Relaxed structures: Pm-3m HoRh(110) on F-43m TiNiSn(110)

3 cells of HoRh(110) on 2 of TiNiSn(110), with [1-11] along [001]; the film is strained by +0.8% and +0.8% in the plane and −0.7% along its normal. The learned potential PET-MAD placed the film on the substrate, for up to three pairs of terminations. DFT then relaxed up to 6 Å on each side of the interface, with the rest of the substrate held and the rest of the film rigid, and the same atoms of each slab alone.

The interface (15 Ho, 22 Ni, 15 Rh, 22 Sn and 22 Ti atoms), relaxed in r2SCAN+rVV10:
96
Lattice="0 5.8931 0 -8.3341 0 0 0 0 46.08" pbc="T T F"
Sn -8.333 2.871 6.557
Sn -4.166 2.871 6.557
Ni -6.25 4.353 6.832
Ni -2.083 4.353 6.832
Ti -8.333 5.792 6.844
Ti -4.166 5.792 6.844
Ti -6.248 2.945 8.749
Ti -2.081 2.945 8.749
Sn -6.25 0.012 8.819
Sn -2.083 0.012 8.819
Ni -4.167 1.463 8.78
Ni 0 1.463 8.78
Ti -8.333 0.003 10.878
Ti -4.166 0.003 10.878
Sn -4.167 2.948 10.856
Sn 0 2.948 10.856
Ni -6.25 4.418 10.875
Ni -2.083 4.418 10.875
Sn -6.251 0 12.941
Sn -2.084 0 12.941
Ni -4.167 1.473 12.941
Ni 0 1.473 12.941
Ti -6.251 2.947 12.941
Ti -2.084 2.947 12.941
Ti -4.167 0 15.024
Ti 0 0 15.024
Sn -4.167 2.947 15.024
Sn 0 2.947 15.024
Ni -6.251 4.42 15.024
Ni -2.084 4.42 15.024
Sn -6.251 0 17.108
Sn -2.084 0 17.108
Ni -4.167 1.473 17.108
Ni 0 1.473 17.108
Ti -6.251 2.947 17.108
Ti -2.084 2.947 17.108
Ti -4.167 0 19.191
Ti 0 0 19.191
Sn -4.167 2.947 19.191
Sn 0 2.947 19.191
Ni -6.251 4.42 19.191
Ni -2.084 4.42 19.191
Sn -6.251 0 21.275
Sn -2.084 0 21.275
Ni -4.167 1.473 21.275
Ni 0 1.473 21.275
Ti -6.251 2.947 21.275
Ti -2.084 2.947 21.275
Sn -8.32 2.948 23.35
Ni -6.249 4.416 23.346
Ti -4.157 0 23.364
Ti -0.016 -0.001 23.357
Sn -4.169 2.95 23.355
Ni -2.077 4.424 23.364
Ni -4.182 1.453 25.415
Ni -0.002 1.472 25.432
Ti -2.055 2.966 25.403
Sn -6.27 5.882 25.397
Sn -2.103 0.013 25.482
Ti -6.245 2.941 25.473
Ti -8.279 0.032 27.492
Sn -4.008 2.936 27.452
Sn -0.06 2.903 27.52
Ni -6.3 4.403 27.512
Ti -4.371 5.763 27.523
Ni -2.051 4.598 27.64
Ho -2.727 0.822 29.768
Ho -5.821 2.576 29.757
Rh -5.578 5.691 29.789
Rh -0.105 1.464 29.885
Rh -3.009 3.731 29.94
Ho -0.17 4.511 30.027
Ho -4.32 4.624 32.146
Ho -7.043 0.656 32.235
Rh -4.299 1.676 32.174
Rh -1.543 5.594 32.226
Ho -1.557 2.616 32.266
Rh -7.091 3.573 32.254
Ho -2.921 0.66 34.567
Rh -0.143 1.643 34.567
Ho -5.699 2.625 34.567
Rh -2.921 3.607 34.567
Ho -0.143 4.589 34.567
Rh -5.699 5.571 34.567
Ho -7.088 0.66 36.964
Rh -4.311 1.643 37.048
Ho -1.532 2.624 36.964
Rh -7.089 3.607 37.048
Ho -4.31 4.589 36.964
Rh -1.533 5.571 37.048
Rh -0.145 1.639 39.172
Rh -2.924 3.603 39.172
Rh -5.702 5.568 39.172
Ho -2.92 0.665 39.428
Ho -5.699 2.629 39.428
Ho -0.142 4.593 39.428

The strained slab of Pm-3m HoRh(110) alone (15 Ho and 15 Rh atoms), relaxed in r2SCAN+rVV10:
30
Lattice="0 5.8931 0 -8.3341 0 0 0 0 23.04" pbc="T T F"
Ho -2.908 0.667 6.75
Ho -5.686 2.632 6.75
Ho -0.13 4.596 6.75
Rh -0.132 1.647 7.009
Rh -2.91 3.611 7.009
Rh -5.688 5.576 7.009
Rh -4.297 1.649 9.115
Rh -7.075 3.613 9.115
Rh -1.519 5.578 9.115
Ho -7.075 0.667 9.162
Ho -1.519 2.631 9.162
Ho -4.297 4.595 9.162
Ho -2.908 0.666 11.518
Rh -0.13 1.648 11.518
Ho -5.686 2.631 11.518
Rh -2.908 3.613 11.518
Ho -0.13 4.595 11.518
Rh -5.686 5.577 11.518
Ho -7.076 0.666 13.915
Ho -1.52 2.63 13.915
Ho -4.298 4.594 13.915
Rh -4.299 1.648 13.999
Rh -7.077 3.613 13.999
Rh -1.521 5.577 13.999
Rh -0.133 1.645 16.122
Rh -2.911 3.609 16.122
Rh -5.689 5.573 16.122
Ho -2.908 0.67 16.378
Ho -5.686 2.635 16.378
Ho -0.13 4.599 16.378
